Relaxed structures: In0.4375Ga0.5625As/In0.5625Al0.4375P on In0.25Ga0.75As(001)

Each layer is strained to the substrate's lattice, and an alloy is one quasirandom cell.

A superlattice of the two layers (Al11As24Ga14In23P24), relaxed in r2SCAN:
96
Lattice="8.1459 0 0 0 8.1459 0 0 0 34.6239" pbc="T T T"
In 8.111 8.109 0.727
Ga 4.108 4.105 0.75
In 8.111 4.106 0.765
Ga 4.109 8.115 0.798
As 2.143 4.152 2.19
As 2.114 8.062 2.214
As 6 4.088 2.298
As 6.033 8.135 2.323
In 2.078 2.048 3.718
Ga 6.055 2.056 3.696
Ga 2.088 6.091 3.667
Ga 6.064 6.096 3.705
As 0.008 6.027 5.018
As 8.03 2.13 5.134
As 4.07 6.11 5.146
As 4.181 2.031 5.261
Ga 4.099 4.106 6.584
Ga 8.105 4.116 6.567
Ga 4.11 8.108 6.593
In 8.11 8.114 6.593
As 2.038 4.076 7.917
As 2.146 0.003 8.012
As 6.091 4.178 8.032
As 5.999 8.041 8.128
In 2.107 2.065 9.583
In 6.055 2.06 9.587
In 2.094 6.086 9.581
Ga 6.051 6.085 9.581
As 8.04 6.113 10.974
As 0.01 2.027 11.093
As 4.18 6.084 11.182
As 4.08 2.051 11.301
In 8.111 4.109 12.62
Ga 4.111 8.107 12.627
In 8.108 8.103 12.647
Ga 4.115 4.103 12.658
As 2.128 4.181 14.072
As 2.149 8.029 14.081
As 5.995 0.004 14.197
As 6.024 4.066 14.189
In 2.094 2.038 15.557
Ga 6.043 2.042 15.607
Ga 2.104 6.098 15.578
Ga 6.057 6.102 15.571
As 8.142 6.126 16.871
As 8.057 2.01 16.981
As 4.093 6.022 17.047
As 4.153 2.119 17.158
In 8.112 4.105 18.511
Al 4.105 4.105 18.582
In 4.105 8.108 18.625
In 8.108 8.103 18.58
P 2.119 4.172 19.893
P 6.026 4.09 20.004
P 2.022 8.052 20.071
P 6.119 8.137 20.18
Al 2.045 6.055 21.348
In 2.045 2.095 21.386
Al 6.099 2.092 21.367
Al 6.1 6.06 21.375
P 0.002 5.991 22.638
P 4.069 6.004 22.654
P 4.191 2.139 22.771
P 8.027 2.147 22.754
Al 4.104 4.108 24.1
Al 8.113 4.106 24.096
In 4.107 8.109 24.105
In 8.106 8.107 24.104
P 2.035 4.077 25.331
P 6.11 4.193 25.447
P 2.041 0.006 25.546
P 6.098 8.042 25.663
In 2.05 2.107 26.952
In 6.098 2.104 26.953
In 2.049 6.049 26.951
Al 6.1 6.055 26.951
P 8.035 6.078 28.318
P 0.002 2.06 28.436
P 4.187 5.978 28.371
P 4.073 2.16 28.489
In 4.107 8.108 29.795
Al 4.106 4.106 29.85
In 8.107 4.108 29.913
In 8.104 8.106 29.855
P 2.163 4.195 31.225
P 5.973 4.072 31.343
P 2.06 8.029 31.279
P 6.074 0.005 31.397
In 2.101 2.05 32.624
Al 2.098 6.1 32.644
Al 6.059 6.102 32.635
Al 6.05 2.047 32.662
P 8.14 6.089 33.808
P 8.052 2.053 33.917
P 4.096 6.122 34.03
P 4.169 2.027 34.136
